Relaxed structures from a DFT study of these cases:
- methoxo(methyl)bis(methylcyclopentadienyl)hafnium adsorbed on a full inhibitor layer of trimethoxy(propyl)silane (bound by Si(nPr)(OMe)3 + H* → SiC5H13O2* + CH4O; 2.8 per nm²) on amorphous SiO2 with 4.1 OH per nm²
- the reaction O-[C5H13O2Si]* + Hf(MeCp)2Me(OMe) → O-Hf(MeCp)2(OMe)* + [C5H13O2Si]Me (Hf(MeCp)2Me(OMe) = methoxo(methyl)bis(methylcyclopentadienyl)hafnium) at a full inhibitor layer of trimethoxy(propyl)silane (bound by Si(nPr)(OMe)3 + H* → SiC5H13O2* + CH4O; 2.8 per nm²) on amorphous SiO2 with 4.1 OH per nm²
- the reaction O-H* + Hf(MeCp)2Me(OMe) → O-Hf(MeCp)2Me* + MeOH (Hf(MeCp)2Me(OMe) = methoxo(methyl)bis(methylcyclopentadienyl)hafnium) at a full inhibitor layer of trimethoxy(propyl)silane (bound by Si(nPr)(OMe)3 + H* → SiC5H13O2* + CH4O; 2.8 per nm²) on amorphous SiO2 with 4.1 OH per nm²
- the reaction O-H* + Hf(MeCp)2Me(OMe) → O-Hf(MeCp)2(OMe)* + CH4 (Hf(MeCp)2Me(OMe) = methoxo(methyl)bis(methylcyclopentadienyl)hafnium) at a full inhibitor layer of trimethoxy(propyl)silane (bound by Si(nPr)(OMe)3 + H* → SiC5H13O2* + CH4O; 2.8 per nm²) on amorphous SiO2 with 4.1 OH per nm²
- methoxo(methyl)bis(methylcyclopentadienyl)hafnium adsorbed on a full inhibitor layer of trimethoxy(propyl)silane (bound by Si(nPr)(OMe)3 + H* → SiC5H13O2* + CH4O; 2.8 per nm²), less one molecule per cell, on amorphous SiO2 with 4.1 OH per nm²
- the reaction O-H* + Hf(MeCp)2Me(OMe) → O-Hf(MeCp)2Me* + MeOH (Hf(MeCp)2Me(OMe) = methoxo(methyl)bis(methylcyclopentadienyl)hafnium) at a full inhibitor layer of trimethoxy(propyl)silane (bound by Si(nPr)(OMe)3 + H* → SiC5H13O2* + CH4O; 2.8 per nm²), less one molecule per cell, on amorphous SiO2 with 4.1 OH per nm²
- the reaction O-H* + Hf(MeCp)2Me(OMe) → O-Hf(MeCp)2(OMe)* + CH4 (Hf(MeCp)2Me(OMe) = methoxo(methyl)bis(methylcyclopentadienyl)hafnium) at a full inhibitor layer of trimethoxy(propyl)silane (bound by Si(nPr)(OMe)3 + H* → SiC5H13O2* + CH4O; 2.8 per nm²), less one molecule per cell, on amorphous SiO2 with 4.1 OH per nm²
- the reaction O-[C5H13O2Si]* + Hf(MeCp)2Me(OMe) → O-Hf(MeCp)2(OMe)* + [C5H13O2Si]Me (Hf(MeCp)2Me(OMe) = methoxo(methyl)bis(methylcyclopentadienyl)hafnium) at a full inhibitor layer of trimethoxy(propyl)silane (bound by Si(nPr)(OMe)3 + H* → SiC5H13O2* + CH4O; 2.8 per nm²), less one molecule per cell, on amorphous SiO2 with 4.1 OH per nm²

They can include metastable forms and reference structures, such as a clean host or a free molecule. Learned potentials proposed many of the starting structures, and made any amorphous part.

A slab (C15H48O66Si32), relaxed in r2SCAN+rVV10 with the first 34 atoms held:
161
Lattice="12.0481 0 0 -0.1842 12.0409 0 0 0 30" pbc="T T F"
H 6.495 8.504 6
H 1.397 2.37 6.221
H 5.891 4.253 6.189
H 11.44 11.547 6.235
O 0.269 11.591 6.618
O 0.771 2.226 6.933
O 8.161 3.645 7.092
H 10.633 4.226 7.212
Si 6.606 3.958 7.436
Si 6.571 8.685 7.449
Si 0.771 0.764 7.654
O 7.192 10.182 7.744
H 2.94 4.14 7.884
Si 9.444 3.98 8.027
O 5.941 2.668 8.148
O 7.549 7.546 8.092
O 5.076 8.57 8.086
O 2.237 0.405 8.21
O 6.488 5.182 8.481
O 9.145 0.083 8.704
O 11.695 0.874 8.784
O 9.067 5.368 8.81
O 3.884 10.753 8.875
O 9.703 2.679 8.951
Si 7.654 6.183 8.968
Si 7.948 10.878 9.001
Si 3.326 0.06 9.346
Si 10.2 1.178 9.301
Si 4.285 9.267 9.312
O 8.806 9.659 9.647
O 2.968 8.441 9.835
O 6.863 11.426 10.101
O 5.329 9.28 10.562
O 2.308 11.819 10.685
Si 3.024 4.305 9.331
O 3.046 5.899 9.477
O 4.478 1.158 9.662
Si 5.369 2.509 9.666
O 4.383 3.735 9.995
O 1.796 3.627 10.145
O 7.308 6.462 10.52
Si 2.857 7.028 10.587
O 6.556 2.623 10.784
O 10.345 1.081 10.901
Si 9.203 9.47 11.212
O 1.414 6.782 11.29
O 10.68 10.026 11.465
O 11.74 3.262 11.558
O 4.126 7.056 11.611
Si 1.31 3.329 11.663
O 9.023 7.954 11.723
Si 7.114 11.466 11.721
Si 10.493 2.315 11.936
O 9.068 3.149 11.85
Si 4.975 8.42 11.929
O 7.967 0.847 12.034
Si 7.602 2.409 12.005
Si 7.666 7.094 11.961
Si 1.991 0.309 12.117
O 8.175 10.334 12.099
O 1.981 1.941 12.189
O 0.299 11.858 12.317
O 6.413 7.982 12.518
O 1.716 4.576 12.65
Si 1.179 6.119 12.76
Si 11.424 10.625 12.768
O 5.915 11.301 12.801
O 4.01 9.289 12.886
O 7.949 5.964 13.058
O 2.741 11.634 13.217
O 0.289 9.384 13.255
O 10.772 1.799 13.426
O 11.719 6.1 13.363
O 7.073 2.762 13.491
H 9.32 3.885 13.552
O 1.934 7.191 13.738
Si 3.336 10.322 13.946
O 10.375 11.244 13.852
Si 1.131 8.51 14.324
Si 10.298 0.687 14.509
O 9.332 4.237 14.453
Si 8.585 5.674 14.52
Si 5.924 11.322 14.452
O 8.759 1.042 14.834
H 2.994 2.072 14.825
H 4.441 7.507 14.839
Si 7.385 1.923 14.883
H 1.294 2.589 14.936
Si 11.289 6.515 14.9
O 9.701 6.805 14.888
O 2.277 9.503 14.865
O 6.241 0.783 14.988
O 4.477 10.812 14.954
O 6.997 10.301 15.099
O 0.044 7.876 15.339
C 2.104 2.062 15.454
O 1.756 0.704 15.704
O 7.474 5.581 15.689
H 9.667 9.843 15.701
O 11.153 0.807 15.863
O 11.708 5.359 15.937
H 7.001 6.421 15.902
C 4.75 7.554 15.884
O 6.144 7.853 15.969
H 7.285 3.827 16.078
O 7.259 2.859 16.173
H 4.58 6.579 16.344
H 2.326 2.591 16.385
H 4.147 8.303 16.401
Si 6.829 9.295 16.394
Si 0.465 0.3 16.621
H 10.031 3.417 16.635
C 9.502 9.559 16.74
O 0.21 10.711 16.654
H 2.292 5.257 16.83
O 8.293 8.817 16.879
H 10.324 8.923 17.058
H 4.854 10.37 17.37
H 9.484 10.459 17.363
H 0.532 8.897 17.538
H 1.957 9.965 17.506
Si -0.013 5.338 17.551
C 0.871 9.927 17.641
C 10.035 3.518 17.72
C 1.824 5.239 17.822
C 5.839 10.077 17.751
H 9.207 4.164 18.024
H 9.389 6.816 18.029
H 6.326 11.017 18.04
H 9.895 2.534 18.169
O 11.285 4.04 18.18
H 2.054 4.251 18.239
O 11.467 6.716 18.223
C 0.571 1.039 18.314
H 2.679 1.531 18.305
H 0.223 2.076 18.262
H 2.149 7.314 18.356
H 3.532 6.275 18.64
H 0.624 10.274 18.65
C 2.441 6.323 18.719
H 5.293 8.191 18.669
C 10.168 6.837 18.797
H 11.899 0.527 18.966
C 1.965 1.018 18.958
C 5.679 9.169 18.978
H 2.153 12.034 19.045
H 10.116 7.799 19.309
H 6.661 8.976 19.418
H 9.991 6.038 19.522
H 3.741 9.901 19.615
C 4.745 9.762 20.026
C 2.043 6.176 20.181
C 1.968 1.678 20.332
H 1.602 2.705 20.266
H 0.959 6.232 20.3
H 5.101 10.74 20.36
H 2.376 5.213 20.577
H 2.969 1.699 20.768
H 2.488 6.962 20.794
H 4.662 9.116 20.902
H 1.311 1.142 21.022

A slab (C29H68HfO67Si32), relaxed in r2SCAN+rVV10 with the first 34 atoms held:
197
Lattice="12.0481 0 0 -0.1842 12.0409 0 0 0 32.5" pbc="T T F"
H 6.495 8.504 6
H 1.397 2.37 6.221
H 5.891 4.253 6.189
H 11.44 11.547 6.236
O 0.269 11.591 6.618
O 0.771 2.226 6.933
O 8.161 3.645 7.092
H 10.633 4.226 7.212
Si 6.606 3.958 7.436
Si 6.571 8.685 7.449
Si 0.771 0.764 7.654
O 7.192 10.182 7.744
H 2.94 4.14 7.884
Si 9.444 3.98 8.027
O 5.941 2.668 8.148
O 7.549 7.546 8.092
O 5.076 8.57 8.086
O 2.237 0.405 8.21
O 6.488 5.182 8.481
O 9.145 0.083 8.704
O 11.695 0.874 8.784
O 9.067 5.368 8.81
O 3.884 10.753 8.875
O 9.703 2.679 8.951
Si 7.654 6.183 8.968
Si 7.948 10.878 9.001
Si 3.326 0.06 9.347
Si 10.2 1.178 9.301
Si 4.285 9.267 9.312
O 8.806 9.659 9.647
O 2.968 8.441 9.835
O 6.863 11.426 10.101
O 5.329 9.28 10.562
O 2.308 11.819 10.685
Si 3.013 4.306 9.332
O 3.062 5.9 9.472
O 4.483 1.155 9.665
Si 5.371 2.512 9.674
O 4.367 3.725 9.996
O 1.774 3.65 10.154
O 7.3 6.474 10.515
Si 2.87 7.026 10.583
O 6.537 2.652 10.819
O 10.318 1.064 10.902
Si 9.217 9.465 11.202
O 1.426 6.786 11.278
O 10.714 9.988 11.405
O 11.728 3.223 11.589
O 4.133 7.058 11.614
Si 1.295 3.334 11.672
O 9.017 7.958 11.73
Si 7.118 11.455 11.719
O 9.064 3.127 11.883
Si 4.972 8.429 11.932
O 7.908 0.854 12.048
Si 10.478 2.275 11.962
Si 7.58 2.421 12.048
Si 7.661 7.095 11.958
Si 1.978 0.326 12.105
O 8.222 10.362 12.092
O 1.996 1.955 12.189
O 0.275 11.892 12.265
O 6.411 7.987 12.525
O 1.68 4.583 12.662
Si 1.16 6.132 12.741
Si 11.459 10.607 12.693
O 5.927 11.214 12.795
O 3.983 9.296 12.873
O 7.949 5.941 13.03
O 0.406 9.411 13.131
O 2.69 11.649 13.237
O 11.674 6.175 13.27
O 10.753 1.724 13.445
O 7.109 2.785 13.556
H 9.296 3.833 13.574
O 1.915 7.179 13.75
O 10.394 11.147 13.798
Si 3.309 10.329 13.932
Si 1.13 8.533 14.278
Si 5.908 11.305 14.439
Si 10.256 0.565 14.476
O 9.355 4.229 14.455
Si 8.583 5.647 14.492
O 8.709 0.903 14.744
H 4.491 7.182 14.673
Si 11.281 6.573 14.821
O 6.194 0.791 14.894
Si 7.408 1.874 14.92
H 2.477 2.217 14.925
O 9.686 6.781 14.881
O 2.268 9.507 14.869
O 4.447 10.828 14.937
H 0.722 2.413 15.098
H 4.583 3.038 15.113
O -0.041 7.981 15.238
O 6.938 10.306 15.184
C 1.641 2.11 15.613
O 7.433 5.644 15.631
H 6.965 6.519 15.748
C 4.702 7.46 15.706
H 3.538 4.262 15.831
O 11.89 5.448 15.8
O 6.077 7.822 15.832
H 9.498 9.744 15.773
O 11.021 0.628 15.878
H 5.294 4.433 15.901
O 1.585 0.75 16.029
C 4.475 3.714 15.962
H 4.047 8.281 15.997
O 7.392 2.694 16.279
H 4.499 6.599 16.346
Si 6.681 9.249 16.423
H 1.795 2.771 16.471
H 10.509 3.006 16.509
H 4.616 0.838 16.586
O 0.166 10.579 16.707
Si 0.255 0.163 16.776
C 9.37 9.461 16.818
O 8.113 8.801 17.018
H 9.689 4.439 17.148
H 7.483 4.816 17.054
H 2.185 6.497 17.134
H 10.157 8.76 17.085
C 4.494 2.951 17.25
H 4.562 10.173 17.268
H 7.415 11.983 17.256
C 4.593 1.546 17.398
C 10.324 3.59 17.409
Si 0.042 5.465 17.43
H 9.429 10.352 17.446
H 1.928 9.827 17.508
H 0.495 8.77 17.594
H 2.375 4.837 17.677
C 0.847 9.798 17.68
C 5.51 9.871 17.725
C 1.816 5.761 17.861
O 11.137 6.697 17.931
H 8.898 0.834 17.997
O 11.565 4.029 17.986
O 7.34 4.631 18.022
C 7.847 0.542 18.136
H 5.923 6.147 18.105
H 5.941 10.784 18.141
Hf 6.752 2.499 18.212
H 9.803 2.994 18.156
H 7.605 6.65 18.388
C 0.027 0.759 18.513
H 11.46 1.661 18.492
H 4.736 7.989 18.46
C 4.501 3.501 18.562
C 6.868 5.869 18.578
H 0.64 10.155 18.695
C 4.67 1.236 18.776
H 1.859 1.865 18.761
H 4.463 4.553 18.807
C 5.245 8.873 18.859
H 7.626 11.933 19.017
H 11.481 0.01 19.054
H 9.701 7.597 19.065
H 4.745 0.247 19.198
C 10.421 6.781 19.156
H 1.986 0.208 19.284
C 1.313 1.073 19.284
C 2.079 6.251 19.291
H 6.195 8.52 19.275
H 9.889 5.85 19.367
H 3.145 6.479 19.41
C 4.595 2.446 19.498
H 1.554 7.199 19.454
H 6.729 5.72 19.643
H 3.447 9.846 19.588
H 11.093 6.999 19.992
C 4.397 9.468 19.977
H 9.555 1.711 20.079
H 2.181 4.285 20.195
H 0.59 5.019 20.29
C 1.661 5.234 20.345
C 8.938 2.532 20.414
C 7.498 2.522 20.471
H 4.917 10.301 20.456
H 6.955 1.592 20.65
H 4.628 2.548 20.571
C 1.028 1.505 20.715
H 0.371 2.378 20.726
H 4.173 8.73 20.749
C 9.383 3.743 20.906
H 10.416 4.064 20.956
C 7.121 3.76 21.116
H 8.45 6.658 21.156
H 0.525 0.71 21.272
H 1.944 1.762 21.251
C 8.261 4.509 21.346
H 6.116 4.056 21.389
H 1.881 5.588 21.354
C 8.317 5.886 21.924
H 7.399 6.126 22.465
H 9.151 5.991 22.622

A slab (C28H64HfO66Si32), relaxed in r2SCAN+rVV10 with the first 34 atoms held:
191
Lattice="12.0481 0 0 -0.1842 12.0409 0 0 0 32.5" pbc="T T F"
H 6.495 8.504 6
H 1.397 2.37 6.221
H 5.891 4.253 6.189
H 11.44 11.547 6.236
O 0.269 11.591 6.618
O 0.771 2.226 6.933
O 8.161 3.645 7.092
H 10.633 4.226 7.212
Si 6.606 3.958 7.436
Si 6.571 8.685 7.449
Si 0.771 0.764 7.654
O 7.192 10.182 7.744
H 2.94 4.14 7.884
Si 9.444 3.98 8.027
O 5.941 2.668 8.148
O 7.549 7.546 8.092
O 5.076 8.57 8.086
O 2.237 0.405 8.21
O 6.488 5.182 8.481
O 9.145 0.083 8.704
O 11.695 0.874 8.784
O 9.067 5.368 8.81
O 3.884 10.753 8.875
O 9.703 2.679 8.951
Si 7.654 6.183 8.968
Si 7.948 10.878 9.001
Si 3.326 0.06 9.347
Si 10.2 1.178 9.301
Si 4.285 9.267 9.312
O 8.806 9.659 9.647
O 2.968 8.441 9.835
O 6.863 11.426 10.101
O 5.329 9.28 10.562
O 2.308 11.819 10.685
Si 3.023 4.309 9.334
O 3.091 5.902 9.479
O 4.486 1.151 9.665
Si 5.377 2.505 9.678
O 4.371 3.716 10.001
O 1.775 3.672 10.158
O 7.286 6.475 10.514
Si 2.876 7.029 10.586
O 6.538 2.631 10.836
O 10.319 1.055 10.9
Si 9.212 9.442 11.198
O 1.429 6.786 11.268
O 10.722 9.939 11.375
O 11.721 3.218 11.584
O 4.121 7.076 11.637
Si 1.285 3.346 11.67
O 9.002 7.939 11.733
Si 7.127 11.447 11.721
O 9.073 3.116 11.876
Si 4.962 8.449 11.94
Si 10.484 2.259 11.967
Si 7.633 7.094 11.965
Si 1.958 0.337 12.09
O 7.939 0.837 12.051
Si 7.595 2.401 12.055
O 8.225 10.347 12.09
O 1.987 1.965 12.18
O 0.25 11.904 12.212
O 6.401 8.013 12.529
Si 11.477 10.589 12.638
O 1.644 4.592 12.673
Si 1.134 6.145 12.729
O 5.938 11.232 12.806
O 3.979 9.328 12.879
O 7.867 5.944 13.049
O 0.481 9.439 13.064
O 11.634 6.228 13.21
O 2.642 11.661 13.24
O 10.777 1.693 13.444
H 9.288 3.938 13.468
O 7.156 2.745 13.577
O 10.402 11.098 13.747
O 1.892 7.175 13.754
Si 3.289 10.356 13.936
Si 1.129 8.551 14.25
O 9.355 4.276 14.374
Si 10.31 0.505 14.458
Si 8.531 5.662 14.51
Si 5.905 11.307 14.451
H 4.659 7.025 14.644
O 8.781 0.868 14.793
H 4.72 2.828 14.794
Si 11.22 6.643 14.752
O 9.629 6.834 14.836
Si 7.485 1.852 14.944
H 1.033 2.034 14.873
O 2.269 9.504 14.875
O 4.415 10.904 14.924
O 6.269 0.773 14.951
H 2.788 1.809 14.985
O -0.104 8.054 15.161
O 6.876 10.253 15.197
H 3.681 4.147 15.327
H 5.439 4.334 15.363
C 1.858 1.781 15.548
C 4.624 3.627 15.528
O 11.861 5.536 15.727
O 7.457 5.6 15.701
C 4.732 7.347 15.685
O 11.142 0.482 15.825
H 11.211 3.122 15.793
H 7.013 6.461 15.887
H 4.001 8.134 15.868
H 9.352 9.699 15.872
O 6.06 7.787 15.958
O 1.709 0.469 16.076
H 1.901 2.528 16.348
O 7.516 2.69 16.295
H 4.503 6.493 16.327
Si 6.554 9.273 16.485
H 9.865 3.884 16.628
H 4.655 0.884 16.67
C 10.745 3.264 16.765
O 0.119 10.397 16.757
Si 0.133 12.022 16.774
C 4.639 3.088 16.921
C 9.237 9.502 16.939
H 4.273 9.924 17.125
H 10.427 2.304 17.154
H 2.071 6.638 17.163
H 9.986 8.769 17.234
O 7.949 8.961 17.237
C 4.644 1.737 17.328
Si 0.017 5.408 17.342
H 2.374 4.934 17.451
H 1.836 9.505 17.497
H 9.385 10.431 17.496
H 7.243 0.068 17.601
H 0.325 8.577 17.645
C 5.239 9.916 17.637
O 11.682 3.857 17.684
C 0.764 9.573 17.71
C 1.773 5.787 17.79
O 10.998 6.493 17.942
H 5.447 10.962 17.875
H 8.92 5.069 17.986
C 4.646 3.877 18.101
H 4.643 4.956 18.129
Hf 6.841 2.752 18.184
H 6.601 6.508 18.387
C 0.125 0.606 18.514
C 7.52 0.63 18.498
H 8.616 0.635 18.543
H 11.616 1.544 18.524
H 1.984 1.658 18.71
C 4.626 1.689 18.744
H 4.827 8.081 18.693
H 0.63 9.955 18.729
C 8.512 4.491 18.801
C 5.133 9.105 18.933
H 9.886 2.748 19.004
H 11.376 11.925 19.072
H 1.932 12.017 19.135
C 1.46 0.85 19.226
C 4.588 3.011 19.224
H 4.608 0.793 19.345
C 9.01 3.28 19.328
C 2.079 6.079 19.262
C 10.656 6.818 19.279
H 9.71 7.362 19.258
H 7.161 0.072 19.368
H 3.155 6.249 19.385
C 6.634 6.153 19.419
H 6.118 9.027 19.402
C 7.357 4.856 19.535
H 3.15 9.797 19.481
H 1.599 7.017 19.559
H 11.419 7.459 19.729
H 5.615 6.089 19.806
H 2.097 4.007 19.883
H 10.527 5.922 19.891
C 4.143 9.7 19.926
H 7.15 6.924 20.001
H 0.556 4.804 20.153
C 1.639 4.951 20.187
H 4.461 10.696 20.244
H 4.529 3.312 20.256
C 8.155 2.877 20.378
C 7.154 3.856 20.518
C 1.285 1.207 20.695
H 0.629 2.074 20.803
H 4.05 9.08 20.821
H 8.255 1.976 20.963
H 2.241 1.448 21.166
H 1.916 5.148 21.225
H 0.835 0.379 21.25
H 6.364 3.852 21.253

A slab (C15H48O66Si32), relaxed in r2SCAN+rVV10 with the first 34 atoms held:
161
Lattice="12.0481 0 0 -0.1842 12.0409 0 0 0 30" pbc="T T F"
H 6.495 8.504 6
H 1.397 2.37 6.221
H 5.891 4.253 6.189
H 11.44 11.547 6.235
O 0.269 11.591 6.618
O 0.771 2.226 6.933
O 8.161 3.645 7.092
H 10.633 4.226 7.212
Si 6.606 3.958 7.436
Si 6.571 8.685 7.449
Si 0.771 0.764 7.654
O 7.192 10.182 7.744
H 2.94 4.14 7.884
Si 9.444 3.98 8.027
O 5.941 2.668 8.148
O 7.549 7.546 8.092
O 5.076 8.57 8.086
O 2.237 0.405 8.21
O 6.488 5.182 8.481
O 9.145 0.083 8.704
O 11.695 0.874 8.784
O 9.067 5.368 8.81
O 3.884 10.753 8.875
O 9.703 2.679 8.951
Si 7.654 6.183 8.968
Si 7.948 10.878 9.001
Si 3.326 0.06 9.346
Si 10.2 1.178 9.301
Si 4.285 9.267 9.312
O 8.806 9.659 9.647
O 2.968 8.441 9.835
O 6.863 11.426 10.101
O 5.329 9.28 10.562
O 2.308 11.819 10.685
Si 3.024 4.294 9.327
O 3.032 5.886 9.484
O 4.477 1.157 9.662
Si 5.371 2.506 9.667
O 4.384 3.733 9.997
O 1.793 3.585 10.113
O 7.302 6.455 10.52
Si 2.849 7.029 10.579
O 6.553 2.608 10.791
O 10.339 1.079 10.9
Si 9.188 9.458 11.215
O 1.39 6.827 11.255
O 11.723 3.27 11.532
O 10.661 10.017 11.477
Si 1.293 3.329 11.632
O 4.114 7.052 11.608
O 9.013 7.942 11.722
Si 7.104 11.456 11.722
Si 10.487 2.316 11.931
O 9.055 3.137 11.866
Si 4.968 8.413 11.926
O 7.968 0.829 12.042
Si 7.593 2.389 12.016
Si 7.659 7.079 11.966
Si 1.968 0.307 12.112
O 8.153 10.314 12.101
O 1.951 1.941 12.192
O 0.28 11.844 12.298
O 6.401 7.966 12.518
O 1.703 4.609 12.571
Si 1.152 6.142 12.709
Si 11.402 10.622 12.777
O 5.896 11.297 12.794
O 3.993 9.287 12.878
O 7.95 5.947 13.059
O 11.686 6.135 13.29
O 0.259 9.382 13.279
O 2.682 11.632 13.253
O 10.8 1.806 13.416
O 7.054 2.724 13.502
H 9.294 3.839 13.58
O 1.911 7.191 13.711
Si 3.314 10.308 13.941
O 10.366 11.252 13.864
Si 1.106 8.493 14.328
Si 5.916 11.283 14.445
Si 10.338 0.705 14.515
O 9.289 4.192 14.48
Si 8.564 5.64 14.53
H 2.619 3.12 14.629
H 0.841 3.211 14.62
O 8.8 1.064 14.846
Si 7.398 1.9 14.897
Si 11.289 6.472 14.858
O 9.703 6.746 14.9
H 4.217 7.346 14.939
O 2.25 9.497 14.871
O 4.45 10.816 14.947
O 6.293 0.722 15.017
O 6.953 10.203 15.054
C 1.718 2.95 15.218
O 0.036 7.828 15.344
H 1.646 1.896 15.478
O 7.428 5.554 15.673
O 11.27 0.829 15.813
O 11.739 5.266 15.799
H 6.921 6.377 15.866
O 5.984 7.789 15.916
H 9.523 9.929 15.902
C 4.596 7.468 15.955
H 7.242 3.805 16.082
O 7.23 2.836 16.183
Si 6.744 9.189 16.341
O 1.796 3.745 16.395
H 4.469 6.526 16.493
H 4.02 8.247 16.459
H 2.383 11.881 16.573
O 8.181 8.598 16.776
H 10.219 8.583 16.805
C 9.409 9.308 16.793
O -0.043 10.694 16.862
Si 0.576 4.612 17.013
H 3.092 1.442 17.144
Si 11.854 0.226 17.219
H 9.625 4.004 17.303
H 1.747 6.699 17.326
C 2.518 0.551 17.404
H 1.529 9.48 17.408
H 4.787 10.168 17.438
H 8.645 11.978 17.458
H 9.132 1.645 17.567
O 1.185 0.936 17.705
H 9.479 9.931 17.689
C 5.841 10.045 17.715
C 0.602 9.875 17.829
H 6.226 11.067 17.816
O 11.599 3.66 17.854
C 1.313 5.974 18.029
C 9.171 0.72 18.144
H -0.046 9.038 18.093
C 10.288 4.123 18.164
H 2.972 0.088 18.285
H 3.17 5.003 18.537
H 10.285 5.176 18.467
H 0.503 6.515 18.535
C 10.616 0.459 18.582
H 0.849 10.429 18.743
H 5.665 8.26 18.933
H 7.199 1.077 18.982
H 9.903 3.527 18.993
C 2.375 5.553 19.048
H 3.405 7.456 19.073
C 5.949 9.311 19.057
H 10.973 1.299 19.187
H 10.475 11.621 19.241
C 8.205 0.816 19.318
H 6.995 9.297 19.378
H 1.939 4.853 19.768
C 2.964 6.751 19.782
H 4.028 9.922 19.85
H 7.967 11.91 19.863
H 8.528 1.583 20.027
C 5.083 9.947 20.136
H 2.191 7.289 20.338
H 5.358 10.994 20.287
H 3.743 6.458 20.489
H 5.182 9.429 21.092

A slab (C15H48O66Si32), relaxed in r2SCAN+rVV10 with the first 34 atoms held:
161
Lattice="12.0481 0 0 -0.1842 12.0409 0 0 0 30" pbc="T T F"
H 6.495 8.504 6
H 1.397 2.37 6.221
H 5.891 4.253 6.189
H 11.44 11.547 6.235
O 0.269 11.591 6.618
O 0.771 2.226 6.933
O 8.161 3.645 7.092
H 10.633 4.226 7.212
Si 6.606 3.958 7.436
Si 6.571 8.685 7.449
Si 0.771 0.764 7.654
O 7.192 10.182 7.744
H 2.94 4.14 7.884
Si 9.444 3.98 8.027
O 5.941 2.668 8.148
O 7.549 7.546 8.092
O 5.076 8.57 8.086
O 2.237 0.405 8.21
O 6.488 5.182 8.481
O 9.145 0.083 8.704
O 11.695 0.874 8.784
O 9.067 5.368 8.81
O 3.884 10.753 8.875
O 9.703 2.679 8.951
Si 7.654 6.183 8.968
Si 7.948 10.878 9.001
Si 3.326 0.06 9.346
Si 10.2 1.178 9.301
Si 4.285 9.267 9.312
O 8.806 9.659 9.647
O 2.968 8.441 9.835
O 6.863 11.426 10.101
O 5.329 9.28 10.562
O 2.308 11.819 10.685
Si 3.024 4.294 9.327
O 3.032 5.886 9.483
O 4.477 1.157 9.662
Si 5.371 2.506 9.667
O 4.385 3.733 9.997
O 1.794 3.585 10.113
O 7.302 6.454 10.52
Si 2.85 7.028 10.578
O 6.553 2.607 10.79
O 10.338 1.08 10.901
Si 9.188 9.458 11.215
O 1.39 6.825 11.253
O 11.723 3.271 11.53
O 10.661 10.017 11.48
Si 1.293 3.328 11.632
O 4.115 7.051 11.606
O 9.014 7.942 11.72
Si 7.104 11.455 11.722
Si 10.487 2.317 11.931
O 9.054 3.137 11.867
Si 4.969 8.412 11.926
O 7.968 0.828 12.043
Si 7.592 2.388 12.016
Si 7.66 7.079 11.965
Si 1.967 0.306 12.112
O 8.151 10.312 12.101
O 1.949 1.94 12.192
O 0.279 11.843 12.298
O 6.402 7.965 12.518
O 1.702 4.607 12.572
Si 1.152 6.141 12.708
Si 11.4 10.622 12.78
O 5.894 11.298 12.793
O 3.996 9.285 12.881
O 7.954 5.949 13.058
O 11.686 6.134 13.289
O 0.256 9.382 13.286
O 2.68 11.629 13.252
O 10.801 1.809 13.417
O 7.053 2.725 13.501
H 9.289 3.837 13.584
O 1.911 7.192 13.709
Si 3.313 10.306 13.941
O 10.364 11.255 13.865
Si 1.107 8.492 14.33
Si 5.915 11.284 14.444
Si 10.338 0.709 14.516
O 9.285 4.191 14.484
Si 8.563 5.642 14.531
H 2.62 3.135 14.645
H 0.841 3.206 14.628
O 8.801 1.07 14.848
Si 7.397 1.902 14.897
Si 11.292 6.467 14.859
O 9.706 6.743 14.906
O 2.251 9.495 14.873
O 4.448 10.82 14.947
O 6.295 0.722 15.018
H 4.158 7.361 15.033
O 6.95 10.203 15.054
C 1.717 2.947 15.226
O 0.039 7.823 15.346
H 1.657 1.887 15.469
O 7.422 5.561 15.67
O 11.27 0.831 15.814
O 11.746 5.259 15.795
H 6.911 6.382 15.858
O 5.971 7.799 15.924
C 4.583 7.486 16.03
H 9.487 10.006 15.96
H 7.233 3.807 16.079
O 7.226 2.839 16.182
Si 6.745 9.192 16.343
O 1.779 3.723 16.417
H 2.383 11.92 16.549
H 4.477 6.548 16.58
H 4.036 8.273 16.554
H 10.223 8.608 16.737
O 8.184 8.596 16.767
C 9.405 9.318 16.804
O -0.044 10.691 16.851
Si 0.555 4.593 17.021
Si 11.851 0.221 17.218
H 3.09 1.453 17.193
H 9.598 3.999 17.243
C 2.512 0.554 17.409
H 1.734 6.672 17.383
H 4.82 10.25 17.42
H 1.619 9.628 17.459
H 8.639 11.958 17.463
H 9.125 1.626 17.559
O 1.178 0.931 17.713
H 9.491 9.874 17.742
C 5.857 10.056 17.719
O 11.556 3.645 17.841
C 0.611 9.867 17.808
H 0.053 8.937 17.923
H 6.301 11.05 17.856
C 9.166 0.706 18.143
C 10.241 4.117 18.119
C 1.281 5.939 18.065
H 2.956 0.052 18.274
H 10.239 5.171 18.419
C 10.611 0.446 18.579
H 3.117 4.942 18.6
H 0.464 6.477 18.563
H 0.692 10.353 18.788
H 9.833 3.527 18.94
H 5.553 8.253 18.883
H 7.196 1.068 18.985
C 5.887 9.284 19.044
C 2.315 5.493 19.102
H 10.966 1.288 19.185
H 3.369 7.382 19.182
H 10.471 11.609 19.238
C 8.204 0.81 19.318
H 6.921 9.206 19.394
H 1.855 4.787 19.8
H 3.978 9.985 19.789
C 2.899 6.673 19.868
H 7.969 11.909 19.872
H 8.529 1.583 20.02
C 5.021 9.936 20.113
H 5.352 10.959 20.31
H 2.118 7.213 20.409
H 3.654 6.358 20.592
H 5.052 9.381 21.053
